Relaxed structures from a DFT study of the reaction O-H* + SiH(NMe2)3 → O-SiH(NMe2)2* + HNMe2 (first ligand exchange) on hydroxylated wurtzite ZnO(0001), with 5.6 bridging OH per nm²

They can include metastable forms and reference structures, such as a clean host or a free molecule. Learned potentials proposed many of the starting structures, and made any amorphous part.

A slab (C6H31N3O54SiZn48), relaxed in r2SCAN+rVV10 with the first 54 atoms held:
143
Lattice="11.174 0 0 -5.587 9.677 0 0 0 30" pbc="T T F"
H 0.863 1.576 6
H 6.45 1.576 6
H 0.863 4.802 6
H 6.45 4.801 6
H 0.863 8.027 6
H 6.45 8.027 6
O 0.86 1.577 6.964
O 6.447 1.577 6.964
O 3.672 3.197 6.997
O 9.259 3.197 6.997
O 0.86 4.803 6.964
O 6.447 4.803 6.964
O -1.915 6.423 6.997
O 3.672 6.423 6.997
O 0.86 8.028 6.964
O 6.447 8.029 6.964
O -1.915 9.648 6.997
O 3.672 9.649 6.997
Zn 4.475 1.585 7.592
Zn 10.062 1.585 7.592
Zn 1.898 3.19 7.625
Zn 7.486 3.19 7.625
Zn -1.112 4.81 7.592
Zn 4.475 4.81 7.592
Zn -3.689 6.416 7.625
Zn 1.899 6.416 7.625
Zn -1.112 8.036 7.592
Zn 4.475 8.036 7.592
Zn -3.689 9.642 7.625
Zn 1.898 9.642 7.625
O 4.606 1.587 9.586
O 10.193 1.587 9.586
O 1.751 3.179 9.559
O 7.339 3.179 9.559
O -0.981 4.812 9.586
O 4.606 4.812 9.586
O 1.752 6.405 9.559
O 7.339 6.405 9.559
O -0.981 8.038 9.586
O 4.606 8.038 9.586
O -3.836 9.63 9.559
O 1.751 9.63 9.559
Zn 3.638 3.2 10.166
Zn 9.225 3.2 10.166
Zn -1.949 6.425 10.166
Zn 3.638 6.425 10.166
Zn -1.949 9.651 10.166
Zn 3.638 9.651 10.166
Zn 0.864 1.565 10.272
Zn 6.451 1.565 10.272
Zn 0.864 4.791 10.272
Zn 6.451 4.79 10.272
Zn 0.864 8.016 10.272
Zn 6.451 8.016 10.272
O 3.574 3.2 12.111
O 9.173 3.219 12.145
O 3.594 6.423 12.106
O -1.98 9.623 12.147
O 3.591 9.653 12.114
O 0.893 1.556 12.224
O 6.475 1.589 12.226
O 0.846 4.771 12.231
O 6.488 4.797 12.224
O -1.992 6.438 12.154
O 0.864 8.018 12.25
O 6.482 8.026 12.227
Zn 4.568 4.804 12.647
Zn 4.549 1.59 12.656
Zn 10.15 1.595 12.662
Zn 4.566 8.037 12.657
Zn -1.053 4.829 12.767
Zn -1.04 8.025 12.8
Zn 1.78 3.171 12.943
Zn 1.79 6.372 12.879
Zn 1.789 9.647 12.897
Zn 7.37 3.194 12.97
Zn 7.369 6.412 12.968
Zn -3.791 9.632 12.965
O 4.537 1.647 14.572
O 10.114 1.592 14.581
O 4.535 4.829 14.554
O 4.509 8.048 14.574
O -1.1 4.865 14.723
O -1.004 8.038 14.784
O 1.795 3.158 14.935
O 1.821 6.316 14.866
O 1.802 9.653 14.91
O 7.361 3.171 15.001
O 7.335 6.408 14.955
O -3.756 9.632 14.967
Zn 3.701 3.244 15.323
Zn 9.291 3.176 15.34
Zn 3.721 6.423 15.29
Zn 0.887 7.952 15.343
Zn 3.718 9.66 15.301
Zn 3.75 0.048 15.367
Zn 6.28 1.558 15.486
Zn -1.936 6.457 15.494
Zn 6.238 8.027 15.543
Zn 0.677 1.531 15.569
Zn 0.694 4.704 15.555
Zn 6.223 4.798 15.566
O -0.309 3.014 16.697
O 5.201 6.45 16.704
O 5.264 9.604 16.672
O 5.109 3.386 16.788
O 5.123 0.484 16.896
H 0.233 5.722 16.925
H 2.186 5.069 17.314
O 0.666 7.945 17.339
H 4.863 1.24 17.438
H -3.643 7.561 17.352
H 0.228 8.852 17.443
H 4.868 3.831 17.606
H 7.707 5.172 17.553
N -1.836 6.523 17.639
H 5.003 6.558 17.639
H 5.139 9.646 17.624
H -0.292 3.102 17.654
H -1.866 4.418 17.716
H -2.24 8.595 17.759
C -2.482 5.26 18.032
C -2.736 7.645 17.963
Si -0.039 6.682 18.224
H 1.994 3.712 18.446
C 2.108 4.806 18.372
H 3.077 5.062 18.828
N 1.046 5.537 19.026
H -3.065 7.65 19.004
H -2.648 5.185 19.114
H 1.411 8.721 19.448
N -0.407 7.683 19.661
C 0.625 8.556 20.183
H -2.034 6.59 20.45
C 1.161 5.343 20.46
H 0.209 9.538 20.455
H 1.151 4.272 20.703
C -1.387 7.434 20.69
H 2.106 5.751 20.854
H -2.031 8.31 20.868
H 0.342 5.814 20.99
H 1.093 8.146 21.095
H -0.914 7.204 21.659

A slab (C6H31N3O54SiZn48), relaxed in r2SCAN+rVV10 with the first 54 atoms held:
143
Lattice="11.174 0 0 -5.587 9.677 0 0 0 30" pbc="T T F"
H 0.863 1.576 6
H 6.45 1.576 6
H 0.863 4.802 6
H 6.45 4.801 6
H 0.863 8.027 6
H 6.45 8.027 6
O 0.86 1.577 6.964
O 6.447 1.577 6.964
O 3.672 3.197 6.997
O 9.259 3.197 6.997
O 0.86 4.803 6.964
O 6.447 4.803 6.964
O -1.915 6.423 6.997
O 3.672 6.423 6.997
O 0.86 8.028 6.964
O 6.447 8.029 6.964
O -1.915 9.648 6.997
O 3.672 9.649 6.997
Zn 4.475 1.585 7.592
Zn 10.062 1.585 7.592
Zn 1.898 3.19 7.625
Zn 7.486 3.19 7.625
Zn -1.112 4.81 7.592
Zn 4.475 4.81 7.592
Zn -3.689 6.416 7.625
Zn 1.899 6.416 7.625
Zn -1.112 8.036 7.592
Zn 4.475 8.036 7.592
Zn -3.689 9.642 7.625
Zn 1.898 9.642 7.625
O 4.606 1.587 9.586
O 10.193 1.587 9.586
O 1.751 3.179 9.559
O 7.339 3.179 9.559
O -0.981 4.812 9.586
O 4.606 4.812 9.586
O 1.752 6.405 9.559
O 7.339 6.405 9.559
O -0.981 8.038 9.586
O 4.606 8.038 9.586
O -3.836 9.63 9.559
O 1.751 9.63 9.559
Zn 3.638 3.2 10.166
Zn 9.225 3.2 10.166
Zn -1.949 6.425 10.166
Zn 3.638 6.425 10.166
Zn -1.949 9.651 10.166
Zn 3.638 9.651 10.166
Zn 0.864 1.565 10.272
Zn 6.451 1.565 10.272
Zn 0.864 4.791 10.272
Zn 6.451 4.79 10.272
Zn 0.864 8.016 10.272
Zn 6.451 8.016 10.272
O 3.584 3.176 12.134
O 9.17 3.212 12.125
O -2.011 6.424 12.105
O -1.977 9.627 12.124
O 3.623 9.653 12.141
O 0.888 1.56 12.236
O 6.477 1.589 12.224
O 6.421 4.756 12.206
O 3.582 6.446 12.159
O 0.905 8.031 12.249
O 6.436 8.037 12.201
O 0.912 4.802 12.251
Zn 4.567 1.569 12.697
Zn 10.143 1.609 12.699
Zn -1.026 4.822 12.658
Zn 4.526 4.808 12.714
Zn -1.022 8.012 12.689
Zn 7.315 6.397 12.838
Zn 4.564 8.04 12.795
Zn 1.791 3.162 12.942
Zn -3.786 9.597 12.923
Zn 1.813 9.673 12.916
Zn 7.371 3.201 12.972
Zn 1.789 6.421 12.989
O 4.547 1.525 14.625
O 10.15 1.715 14.634
O 4.412 4.79 14.638
O -1.018 4.908 14.575
O -1.009 7.931 14.621
O 4.572 8.077 14.737
O 7.254 6.34 14.759
O 7.452 0.063 14.917
O -3.732 9.556 14.899
O 1.777 3.106 14.999
O 7.402 3.226 14.964
O 1.747 6.435 15.098
Zn -2.062 6.425 15.209
Zn 3.716 3.129 15.349
Zn -1.823 9.563 15.342
Zn 9.359 0.061 15.358
Zn 0.76 1.429 15.401
Zn -1.861 3.319 15.363
Zn 0.717 4.73 15.446
Zn 3.735 6.449 15.409
Zn 0.769 8.158 15.435
Zn 6.293 1.61 15.58
Zn 6.216 4.795 15.557
Zn 6.397 7.91 15.733
O 10.859 0.244 16.735
O 5.285 3.098 16.692
O 5.324 6.296 16.703
O -0.209 9.467 16.671
O -0.578 3.927 16.881
O -2.079 6.209 17.198
H -3.566 7.879 17.156
H -1.549 5.418 17.441
H 1.988 0.127 17.488
H -0.587 9.193 17.524
H 5.209 3.132 17.649
H -0.282 3.337 17.581
H 5.669 6.381 17.612
H 10.741 0.383 17.678
H 3.36 1.157 17.974
C 2.651 0.383 18.311
H 0.05 6.274 18.413
Si -2.719 7.197 18.463
N -2.23 8.884 18.788
H 2.041 0.841 19.108
N 6.896 6.629 19.097
H 7.448 4.615 19.204
H 6.105 8.561 19.157
H 5.701 4.916 19.326
C -0.245 6.116 19.452
H 4.928 7.286 19.498
C 6.695 5.291 19.614
H 4.774 0.48 19.68
H 0.008 5.076 19.715
N -1.646 6.401 19.659
C 5.971 7.596 19.652
C -1.414 9.274 19.935
H 0.406 6.756 20.075
H -0.737 8.48 20.227
H 6.754 5.232 20.71
H 6.108 7.748 20.736
H -2.029 9.546 20.807
C -1.961 6.372 21.068
H -2.958 6.773 21.255
H -1.926 5.35 21.476
H -1.253 6.972 21.664

A slab (C6H31N3O54SiZn48), relaxed in r2SCAN+rVV10 with the first 54 atoms held:
143
Lattice="11.174 0 0 -5.587 9.677 0 0 0 30" pbc="T T F"
H 0.863 1.576 6
H 6.45 1.576 6
H 0.863 4.802 6
H 6.45 4.801 6
H 0.863 8.027 6
H 6.45 8.027 6
O 0.86 1.577 6.964
O 6.447 1.577 6.964
O 3.672 3.197 6.997
O 9.259 3.197 6.997
O 0.86 4.803 6.964
O 6.447 4.803 6.964
O -1.915 6.423 6.997
O 3.672 6.423 6.997
O 0.86 8.028 6.964
O 6.447 8.029 6.964
O -1.915 9.648 6.997
O 3.672 9.649 6.997
Zn 4.475 1.585 7.592
Zn 10.062 1.585 7.592
Zn 1.898 3.19 7.625
Zn 7.486 3.19 7.625
Zn -1.112 4.81 7.592
Zn 4.475 4.81 7.592
Zn -3.689 6.416 7.625
Zn 1.899 6.416 7.625
Zn -1.112 8.036 7.592
Zn 4.475 8.036 7.592
Zn -3.689 9.642 7.625
Zn 1.898 9.642 7.625
O 4.606 1.587 9.586
O 10.193 1.587 9.586
O 1.751 3.179 9.559
O 7.339 3.179 9.559
O -0.981 4.812 9.586
O 4.606 4.812 9.586
O 1.752 6.405 9.559
O 7.339 6.405 9.559
O -0.981 8.038 9.586
O 4.606 8.038 9.586
O -3.836 9.63 9.559
O 1.751 9.63 9.559
Zn 3.638 3.2 10.166
Zn 9.225 3.2 10.166
Zn -1.949 6.425 10.166
Zn 3.638 6.425 10.166
Zn -1.949 9.651 10.166
Zn 3.638 9.651 10.166
Zn 0.864 1.565 10.272
Zn 6.451 1.565 10.272
Zn 0.864 4.791 10.272
Zn 6.451 4.79 10.272
Zn 0.864 8.016 10.272
Zn 6.451 8.016 10.272
O 3.601 3.168 12.125
O 9.203 3.214 12.131
O -2.013 6.394 12.127
O 3.569 6.402 12.131
O -1.999 9.622 12.13
O 3.591 9.644 12.121
O 0.895 1.566 12.222
O 6.479 1.607 12.238
O 0.879 4.803 12.241
O 6.454 4.808 12.219
O 0.89 8.039 12.242
O 6.456 8.043 12.221
Zn 4.556 1.554 12.688
Zn 10.154 1.583 12.674
Zn 4.546 4.794 12.696
Zn -1.04 8.001 12.679
Zn 4.546 8.018 12.685
Zn -1.024 4.82 12.764
Zn 1.792 3.18 12.929
Zn 7.403 3.233 12.926
Zn 7.346 6.427 12.93
Zn 1.796 9.666 12.915
Zn 1.773 6.41 12.966
Zn -3.804 9.635 12.964
O 4.569 1.473 14.628
O 10.12 1.557 14.589
O 4.5 4.75 14.622
O -1.043 7.92 14.602
O 4.469 7.99 14.605
O -1.032 4.837 14.709
O 1.848 3.154 14.91
O 7.444 3.287 14.932
O 7.285 6.439 14.905
O 7.386 0.057 14.955
O 1.742 6.437 14.999
O -3.773 9.616 14.965
Zn 3.732 3.105 15.323
Zn 3.673 6.371 15.343
Zn -1.858 9.542 15.336
Zn 3.729 9.634 15.316
Zn 6.353 1.703 15.399
Zn -1.821 3.172 15.384
Zn -1.999 6.384 15.372
Zn 0.739 8.106 15.402
Zn 0.701 1.516 15.567
Zn 0.735 4.685 15.581
Zn 6.241 4.835 15.566
Zn 6.215 8.008 15.581
O -0.22 2.983 16.636
O 5.307 3.028 16.672
O 5.203 6.344 16.705
O 5.27 9.538 16.688
O -0.451 9.093 16.801
H 0.372 5.587 17.144
O -1.597 6.723 17.287
H -1.168 7.613 17.284
H -0.179 9.636 17.548
H 5.231 3.016 17.631
H -0.15 3.191 17.584
H 5.152 9.552 17.641
H 2.048 4.536 17.672
H 7.166 4.483 17.706
H 5.086 6.306 17.658
H -3.483 6.136 18.092
H 8.441 2.636 18.269
C 7.723 5.107 18.43
Si -0.649 5.618 18.378
H 2.088 3.059 18.642
N -2.094 4.619 18.572
C 1.861 4.137 18.676
C 8.996 3.24 19.009
H -1.201 2.787 19.141
N 0.506 4.391 19.097
H 2.607 4.598 19.35
H 7.167 5.025 19.378
H 1.242 8.245 19.525
H -1.198 8.854 19.46
N -0.382 6.886 19.559
H -2.372 7.54 19.611
H 1.676 6.537 19.69
C -1.379 7.865 19.918
H 8.449 3.153 19.96
C 0.937 7.284 19.98
C 0.372 4.108 20.517
H 0.556 3.045 20.734
H -0.63 4.359 20.864
H -1.394 8.018 21.006
H 1.087 4.689 21.12
H 0.995 7.416 21.07

A slab (C6H31N3O54SiZn48), relaxed in r2SCAN+rVV10 with the first 54 atoms held:
143
Lattice="11.174 0 0 -5.587 9.677 0 0 0 30" pbc="T T F"
H 0.863 1.576 6
H 6.45 1.576 6
H 0.863 4.802 6
H 6.45 4.802 6
H 0.863 8.027 6
H 6.45 8.027 6
O 0.86 1.577 6.964
O 6.447 1.577 6.964
O 3.672 3.197 6.997
O 9.259 3.197 6.997
O 0.86 4.803 6.964
O 6.447 4.803 6.964
O -1.915 6.423 6.997
O 3.672 6.423 6.997
O 0.86 8.028 6.964
O 6.447 8.029 6.964
O -1.915 9.648 6.997
O 3.672 9.648 6.997
Zn 4.475 1.585 7.592
Zn 10.062 1.585 7.592
Zn 1.898 3.19 7.626
Zn 7.486 3.19 7.626
Zn -1.112 4.81 7.592
Zn 4.475 4.81 7.592
Zn -3.688 6.416 7.626
Zn 1.898 6.416 7.626
Zn -1.112 8.036 7.592
Zn 4.475 8.036 7.592
Zn -3.688 9.642 7.626
Zn 1.898 9.642 7.626
O 4.606 1.587 9.586
O 10.193 1.587 9.586
O 1.752 3.179 9.559
O 7.339 3.179 9.559
O -0.981 4.812 9.586
O 4.606 4.812 9.586
O 1.752 6.405 9.559
O 7.339 6.405 9.559
O -0.981 8.038 9.586
O 4.606 8.038 9.586
O -3.836 9.63 9.559
O 1.752 9.63 9.559
Zn 3.638 3.2 10.166
Zn 9.225 3.2 10.166
Zn -1.949 6.425 10.166
Zn 3.638 6.425 10.166
Zn -1.949 9.651 10.166
Zn 3.638 9.651 10.166
Zn 0.864 1.565 10.272
Zn 6.451 1.565 10.272
Zn 0.864 4.791 10.272
Zn 6.451 4.79 10.272
Zn 0.864 8.016 10.272
Zn 6.451 8.016 10.272
O 3.586 3.195 12.128
O 9.169 3.19 12.126
O -2.008 6.422 12.126
O 3.582 6.416 12.126
O -2.007 9.647 12.129
O 3.577 9.641 12.123
O 0.89 1.578 12.229
O 6.474 1.574 12.233
O 0.889 4.803 12.227
O 6.478 4.8 12.231
O 0.884 8.026 12.231
O 6.478 8.028 12.231
Zn 4.556 1.581 12.679
Zn 10.146 1.574 12.667
Zn -1.029 4.807 12.664
Zn 4.56 4.808 12.68
Zn -1.033 8.033 12.68
Zn 4.558 8.031 12.666
Zn 1.783 3.192 12.956
Zn 7.368 3.187 12.958
Zn 1.78 6.416 12.958
Zn 7.367 6.414 12.961
Zn -3.808 9.643 12.962
Zn 1.779 9.636 12.958
O 4.534 1.584 14.609
O 10.123 1.553 14.591
O -1.055 4.805 14.587
O 4.551 4.812 14.608
O -1.061 8.034 14.607
O 4.533 8.03 14.589
O 1.807 3.204 14.96
O 7.394 3.18 14.97
O 1.798 6.422 14.965
O 7.38 6.414 14.974
O 1.792 9.635 14.969
O -3.795 9.651 14.975
Zn 3.721 3.203 15.306
Zn 9.323 3.181 15.281
Zn -1.873 6.412 15.31
Zn 3.712 6.421 15.304
Zn -1.876 9.647 15.31
Zn 3.709 9.631 15.305
Zn 0.674 1.588 15.568
Zn 6.265 1.572 15.558
Zn 0.67 4.806 15.565
Zn 6.278 4.802 15.57
Zn 0.668 8.026 15.575
Zn 6.255 8.032 15.563
O -0.289 3.163 16.666
O 5.29 3.209 16.708
O -0.31 6.412 16.681
O 5.25 6.446 16.705
O -0.309 9.648 16.707
O 5.259 9.622 16.711
H 7.853 2.691 17.635
H -0.592 3.092 17.584
H -0.516 6.291 17.614
H 5.083 6.549 17.645
H 5.134 3.209 17.657
H -0.451 9.641 17.657
H 5.152 9.57 17.664
H -2.791 4.967 17.83
H 8.898 1.299 17.962
C 8.357 2.132 18.429
H 6.229 5.179 18.746
H 1.156 5.625 18.876
H 7.58 1.71 19.085
H 0.543 3.988 19.079
N 9.273 2.998 19.162
Si -2.252 4.692 19.192
C 0.545 4.981 19.523
H -0.241 7.531 19.467
N -0.806 5.503 19.649
C 6.302 5.286 19.83
H -0.669 1.492 19.969
H 5.827 6.237 20.112
C -0.815 6.872 20.135
N 7.687 5.254 20.245
H -1.835 7.249 20.194
C -1.307 2.322 20.302
H 5.715 4.479 20.295
H 1.038 4.929 20.504
H -0.688 3.01 20.879
H 9.103 1.904 20.973
H -0.361 6.941 21.133
C 7.858 5.34 21.679
H -2.259 5.27 21.94
H 7.476 6.294 22.066
H 7.324 4.535 22.204

A slab (C4H24N2O54SiZn48), relaxed in r2SCAN+rVV10 with the first 54 atoms held:
133
Lattice="11.174 0 0 -5.587 9.677 0 0 0 30" pbc="T T F"
H 0.863 1.576 6
H 6.45 1.576 6
H 0.863 4.802 6
H 6.45 4.801 6
H 0.863 8.027 6
H 6.45 8.027 6
O 0.86 1.577 6.964
O 6.447 1.577 6.964
O 3.672 3.197 6.997
O 9.259 3.197 6.997
O 0.86 4.803 6.964
O 6.447 4.803 6.964
O -1.915 6.423 6.997
O 3.672 6.423 6.997
O 0.86 8.028 6.964
O 6.447 8.029 6.964
O -1.915 9.648 6.997
O 3.672 9.649 6.997
Zn 4.475 1.585 7.592
Zn 10.062 1.585 7.592
Zn 1.898 3.19 7.625
Zn 7.486 3.19 7.625
Zn -1.112 4.81 7.592
Zn 4.475 4.81 7.592
Zn -3.689 6.416 7.625
Zn 1.899 6.416 7.625
Zn -1.112 8.036 7.592
Zn 4.475 8.036 7.592
Zn -3.689 9.642 7.625
Zn 1.898 9.642 7.625
O 4.606 1.587 9.586
O 10.193 1.587 9.586
O 1.751 3.179 9.559
O 7.339 3.179 9.559
O -0.981 4.812 9.586
O 4.606 4.812 9.586
O 1.752 6.405 9.559
O 7.339 6.405 9.559
O -0.981 8.038 9.586
O 4.606 8.038 9.586
O -3.836 9.63 9.559
O 1.751 9.63 9.559
Zn 3.638 3.2 10.166
Zn 9.225 3.2 10.166
Zn -1.949 6.425 10.166
Zn 3.638 6.425 10.166
Zn -1.949 9.651 10.166
Zn 3.638 9.651 10.166
Zn 0.864 1.565 10.272
Zn 6.451 1.565 10.272
Zn 0.864 4.791 10.272
Zn 6.451 4.79 10.272
Zn 0.864 8.016 10.272
Zn 6.451 8.016 10.272
O 3.615 3.171 12.137
O 9.199 3.207 12.124
O -2.03 6.41 12.104
O -1.999 9.632 12.121
O 3.589 9.657 12.133
O 0.893 1.551 12.226
O 6.475 1.596 12.235
O 0.9 4.796 12.246
O 6.444 4.803 12.214
O 3.566 6.408 12.151
O 0.903 8.031 12.241
O 6.442 8.047 12.221
Zn 4.56 1.547 12.712
Zn 10.156 1.59 12.69
Zn -1.03 4.834 12.689
Zn 4.549 4.801 12.729
Zn -1.037 8.009 12.653
Zn 4.54 8.028 12.701
Zn 1.803 3.154 12.912
Zn 7.392 3.228 12.919
Zn 7.336 6.423 12.919
Zn 1.789 9.664 12.931
Zn 1.768 6.415 12.987
Zn -3.788 9.619 12.974
O 10.145 1.626 14.62
O -1.023 4.903 14.611
O -1.03 7.926 14.554
O 4.448 8.036 14.632
O 4.573 1.454 14.651
O 4.503 4.77 14.664
O 1.849 3.093 14.918
O 7.45 3.279 14.905
O 7.269 6.444 14.872
O 7.38 0.056 14.969
O -3.75 9.593 14.969
O 1.719 6.411 15.082
Zn 9.308 0.019 15.323
Zn 3.758 3.099 15.319
Zn -1.814 3.268 15.328
Zn -1.998 6.436 15.336
Zn 6.358 1.708 15.431
Zn 0.742 4.68 15.433
Zn 3.685 6.398 15.366
Zn -1.832 9.512 15.405
Zn 0.694 8.129 15.47
Zn 0.719 1.527 15.555
Zn 6.277 4.843 15.633
Zn 6.226 8.026 15.562
O 10.884 0.017 16.678
O 5.346 3.067 16.671
O -0.238 3.358 16.678
O 5.238 6.437 16.717
O -0.445 9.117 16.849
H 7.548 4.77 17.313
O -1.744 6.511 17.266
H -0.826 8.399 17.382
H -0.568 3.695 17.531
H 10.792 0.044 17.634
H 5.257 2.917 17.617
H 5.168 6.419 17.676
Si -2.659 5.576 18.167
H 8.034 2.772 18.303
H -3.22 8.321 18.279
H 6.299 8.082 18.882
H 9.537 2.177 19.024
N -1.846 4.273 18.983
C 8.757 2.945 19.104
C -3.807 7.929 19.111
N -3.496 6.534 19.324
H -0.503 5.592 19.903
H -3.576 8.525 20.004
H 8.244 2.794 20.066
H -0.084 3.88 20.071
C -0.917 4.593 20.054
H 5.821 5.969 20.187
C 6.906 5.934 20.386
H 7.186 4.887 20.518
H -1.398 4.567 21.043
H 7.074 6.45 21.34

A slab (C4H24N2O54SiZn48), relaxed in r2SCAN+rVV10 with the first 54 atoms held:
133
Lattice="11.174 0 0 -5.587 9.677 0 0 0 30" pbc="T T F"
H 0.863 1.576 6
H 6.45 1.576 6
H 0.863 4.802 6
H 6.45 4.801 6
H 0.863 8.027 6
H 6.45 8.027 6
O 0.86 1.577 6.964
O 6.447 1.577 6.964
O 3.672 3.197 6.997
O 9.259 3.197 6.997
O 0.86 4.803 6.964
O 6.447 4.803 6.964
O -1.915 6.423 6.997
O 3.672 6.423 6.997
O 0.86 8.028 6.964
O 6.447 8.029 6.964
O -1.915 9.648 6.997
O 3.672 9.649 6.997
Zn 4.475 1.585 7.592
Zn 10.062 1.585 7.592
Zn 1.898 3.19 7.625
Zn 7.486 3.19 7.625
Zn -1.112 4.81 7.592
Zn 4.475 4.81 7.592
Zn -3.689 6.416 7.625
Zn 1.899 6.416 7.625
Zn -1.112 8.036 7.592
Zn 4.475 8.036 7.592
Zn -3.689 9.642 7.625
Zn 1.898 9.642 7.625
O 4.606 1.587 9.586
O 10.193 1.587 9.586
O 1.751 3.179 9.559
O 7.339 3.179 9.559
O -0.981 4.812 9.586
O 4.606 4.812 9.586
O 1.752 6.405 9.559
O 7.339 6.405 9.559
O -0.981 8.038 9.586
O 4.606 8.038 9.586
O -3.836 9.63 9.559
O 1.751 9.63 9.559
Zn 3.638 3.2 10.166
Zn 9.225 3.2 10.166
Zn -1.949 6.425 10.166
Zn 3.638 6.425 10.166
Zn -1.949 9.651 10.166
Zn 3.638 9.651 10.166
Zn 0.864 1.565 10.272
Zn 6.451 1.565 10.272
Zn 0.864 4.791 10.272
Zn 6.451 4.79 10.272
Zn 0.864 8.016 10.272
Zn 6.451 8.016 10.272
O 3.59 3.18 12.133
O 9.175 3.205 12.121
O -2.029 6.426 12.104
O -1.975 9.629 12.124
O 3.615 9.665 12.136
O 0.889 1.553 12.235
O 6.48 1.599 12.226
O 0.904 4.796 12.241
O 6.443 4.779 12.221
O 3.566 6.429 12.151
O 0.9 8.03 12.246
O 6.444 8.023 12.214
Zn 4.569 1.57 12.691
Zn 10.148 1.613 12.712
Zn -1.037 4.828 12.653
Zn 4.54 4.808 12.702
Zn -1.03 8.003 12.689
Zn 4.55 8.035 12.729
Zn 1.789 3.162 12.931
Zn 7.336 6.403 12.919
Zn -3.782 9.599 12.919
Zn 1.804 9.672 12.911
Zn 7.386 3.207 12.975
Zn 1.768 6.412 12.986
O 4.558 1.53 14.621
O 4.449 4.797 14.632
O -1.03 4.907 14.554
O -1.022 7.93 14.611
O 10.16 1.702 14.651
O 4.504 8.063 14.664
O 7.437 0.06 14.917
O 7.269 6.386 14.872
O -3.724 9.55 14.905
O 1.794 3.097 14.969
O 7.425 3.236 14.969
O 1.72 6.419 15.082
Zn 9.346 0.058 15.318
Zn 3.721 3.137 15.324
Zn -1.997 6.396 15.336
Zn -1.814 9.565 15.327
Zn 0.771 1.445 15.431
Zn -1.832 3.321 15.405
Zn 3.686 6.435 15.367
Zn 0.743 8.151 15.432
Zn 0.694 4.701 15.47
Zn 6.306 1.626 15.556
Zn 6.227 4.804 15.562
Zn 6.278 7.987 15.631
O 10.933 0.091 16.672
O 5.298 3.139 16.678
O 5.239 6.395 16.717
O -0.236 9.475 16.676
O -0.446 3.716 16.85
O -1.744 6.319 17.266
H -3.625 8.062 17.318
H -0.828 4.437 17.378
H -0.564 9.139 17.53
H 10.844 0.244 17.616
H 5.205 3.113 17.634
H 5.167 6.416 17.676
Si -2.657 7.256 18.169
H 2.456 0.384 18.306
H 7.962 4.509 18.286
H 6.307 4.746 18.891
H 3.963 0.975 19.021
N -1.839 8.556 18.984
C 3.181 0.209 19.105
C 7.375 4.901 19.118
N -3.49 6.297 19.329
H -0.5 7.234 19.903
H 7.608 4.307 20.012
H 2.671 0.363 20.068
C -0.911 8.234 20.055
H -0.076 8.945 20.072
H 5.829 6.854 20.2
C 6.914 6.898 20.392
H -3.986 7.947 20.516
H -1.392 8.26 21.043
H 7.091 6.388 21.348
